Relaxed point defects in Ni9GaB8 (Cmcm)

Each is one defect in a periodic cell, named by the atoms that it adds and removes. Nearby atoms may have rearranged, and its site needn't be the most stable one. Unless it was free, the lattice is the bulk crystal's, which may come from another functional.

One interstitial Ni atom (B48Ga6Ni55), relaxed in r2SCAN with the lattice free:
109
Lattice="0 8.0941 0.0032 0 0.0043 10.7665 10.6369 -12.1411 -0.0047" pbc="T T T"
B 8.608 -9.477 0.529
B 9.134 -5.43 0.53
B 1.485 -1.394 0.504
B 5.621 -1.394 0.504
B 5.058 -5.444 0.555
B 2.048 2.651 0.558
Ni 3.553 -1.598 0.678
Ni 10.632 -9.796 0.855
Ni 7.111 -5.749 0.857
Ni 9.28 -7.527 1.205
Ni 5.77 -3.493 1.181
Ni 8.463 -3.48 1.207
B 7.105 -1.807 1.249
Ni 2.161 0.526 1.225
Ni 4.945 0.526 1.225
Ni 1.336 4.601 1.184
B 3.553 2.224 1.299
B 0 6.288 1.252
Ga 3.553 -3.139 2.365
B 3.553 1.088 2.641
Ni 8.654 -9.467 2.664
B 10.632 -8.624 2.663
Ga 7.106 -7.37 2.662
B 10.628 -6.896 2.661
Ni 5.161 -5.478 2.652
Ni 9.089 -5.419 2.666
B 7.111 -4.577 2.664
B 7.115 -2.849 2.662
Ni 1.55 -1.408 2.66
Ni 5.556 -1.408 2.66
B 3.553 -0.625 2.653
Ga 0 0.724 2.665
Ni 1.945 2.616 2.655
Ni 9.269 -7.519 4.134
B 10.632 -5.845 4.087
Ni 8.473 -3.472 4.136
B 7.11 -1.798 4.089
Ni 2.167 0.497 4.125
Ni 4.939 0.497 4.125
B 3.553 1.989 4.069
Ni 5.838 -3.477 4.157
Ni 1.268 4.617 4.16
Ni 3.553 3.861 4.281
Ni 10.632 -9.803 4.464
Ni 7.111 -5.756 4.466
Ni 3.553 -1.781 4.521
B 8.61 -9.466 4.802
B 5.056 -5.443 4.793
B 9.133 -5.419 4.804
B 1.508 -1.406 4.824
B 5.598 -1.406 4.824
B 2.05 2.651 4.796
Ni 7.104 -8.098 5.359
Ni 0.001 8.091 5.366
B 8.61 -6.729 5.916
B 5.056 -2.658 5.929
B 9.133 -2.682 5.918
B 1.508 1.399 5.901
B 5.598 1.399 5.901
B 2.05 5.436 5.932
Ni 3.553 1.774 6.204
Ni 10.632 -6.392 6.254
Ni 7.111 -2.345 6.256
Ni 3.553 -3.868 6.444
B 10.632 -10.351 6.632
Ni 9.269 -8.677 6.584
B 7.11 -6.304 6.633
Ni 5.838 -4.624 6.565
Ni 8.473 -4.629 6.586
Ni 2.167 -0.504 6.6
Ni 4.939 -0.504 6.6
Ni 1.268 3.47 6.568
B 3.553 -1.996 6.656
B 10.628 -9.299 8.058
B 10.632 -7.571 8.056
Ni 8.654 -6.729 8.054
B 7.115 -5.252 8.059
B 7.111 -3.524 8.057
Ni 9.089 -2.682 8.056
Ni 5.161 -2.623 8.069
B 3.553 -1.095 8.084
Ga 7.106 -0.732 8.06
B 3.553 0.618 8.072
Ni 1.55 1.401 8.064
Ni 5.556 1.401 8.064
Ni 1.945 5.471 8.073
Ga 0 7.363 8.063
Ga 3.553 3.132 8.36
B 3.553 -2.231 9.426
Ni 9.28 -8.668 9.513
B 7.105 -6.295 9.472
Ni 5.77 -4.608 9.54
Ni 8.463 -4.621 9.515
Ni 2.161 -0.533 9.5
Ni 4.945 -0.533 9.5
B 0 1.8 9.476
Ni 1.336 3.486 9.544
Ni 10.632 -6.399 9.863
Ni 7.111 -2.352 9.865
Ni 3.553 1.591 10.047
B 8.608 -6.718 10.19
B 5.058 -2.658 10.166
B 9.134 -2.671 10.191
B 1.485 1.387 10.221
B 5.621 1.387 10.221
B 2.048 5.437 10.17
Ni 7.119 -8.095 10.742
Ni 3.553 -4.048 10.744
Ni 10.624 -4.048 10.744
